Relaxed point defects in Ta3C (R-3m)

Each is one defect in a periodic cell, named by the atoms that it adds and removes. Nearby atoms may have rearranged, and its site needn't be the most stable one. Unless it was free, the lattice is the bulk crystal's, which may come from another functional.

Sn in place of one C atom (C15SnTa48), relaxed in r2SCAN:
64
Lattice="6.1413 -3.5457 -7.376 0 7.0913 -7.376 6.1413 3.5457 7.376" pbc="T T T"
Ta 6.118 1.744 -12.384
Ta 4.569 4.427 -12.384
Ta 7.66 4.422 -12.38
C 9.191 5.306 -11.06
Ta 6.127 3.537 -9.88
Ta 6.143 1.757 -7.471
Ta 4.593 4.441 -7.472
Ta 7.649 4.416 -7.496
Ta 7.692 -0.857 -7.359
Ta 10.675 4.37 -7.363
Ta 3.104 7.09 -7.359
Ta 9.122 7.06 -7.363
Ta 12.258 7.077 -7.369
Ta 3.201 1.848 -7.26
Ta 7.891 2.467 -5.33
Ta 6.082 5.601 -5.333
Ta 6.123 0.007 -4.979
Ta 4.537 2.62 -5.038
Ta 3.068 5.299 -4.979
Ta 3.049 0.008 -4.906
Ta 9.25 -0.036 -4.939
Ta 1.532 2.636 -4.905
Ta 10.774 2.626 -4.922
Ta 9.152 5.284 -4.924
Ta 4.594 8.029 -4.939
Ta 7.661 8.017 -4.922
C 3.064 -1.763 -3.684
C 6.125 -1.782 -3.748
C 4.616 0.895 -3.675
C 7.677 0.868 -3.717
C 0.005 3.534 -3.684
C 3.083 3.55 -3.675
C 9.212 3.529 -3.674
Sn 6.464 3.734 -3.701
C 1.519 6.195 -3.748
C 4.59 6.214 -3.717
C 7.662 6.212 -3.675
C 10.728 6.194 -3.74
C 1.54 0.889 -3.609
C 10.745 0.877 -3.629
C 6.132 8.866 -3.629
Ta 7.657 -0.92 -2.463
Ta 3.031 7.091 -2.463
Ta 4.61 -0.915 -2.447
Ta 3.099 1.789 -2.383
Ta 9.18 1.77 -2.425
Ta 1.512 4.449 -2.447
Ta 10.775 4.445 -2.44
Ta 6.123 7.065 -2.426
Ta 9.237 7.109 -2.44
Ta 6.143 1.628 -2.275
Ta 4.479 4.506 -2.274
Ta 7.962 4.596 -1.908
Ta 6.116 0.082 -0.061
Ta 3.128 5.257 -0.059
Ta 10.688 2.682 -0.017
Ta 7.666 7.914 -0.017
Ta 4.65 2.684 0.063
Ta 7.696 2.662 0.125
Ta 6.153 5.333 0.125
Ta 6.145 3.548 2.512
Ta 4.583 2.646 5.017
Ta 7.683 2.654 5.017
Ta 6.14 5.326 5.017
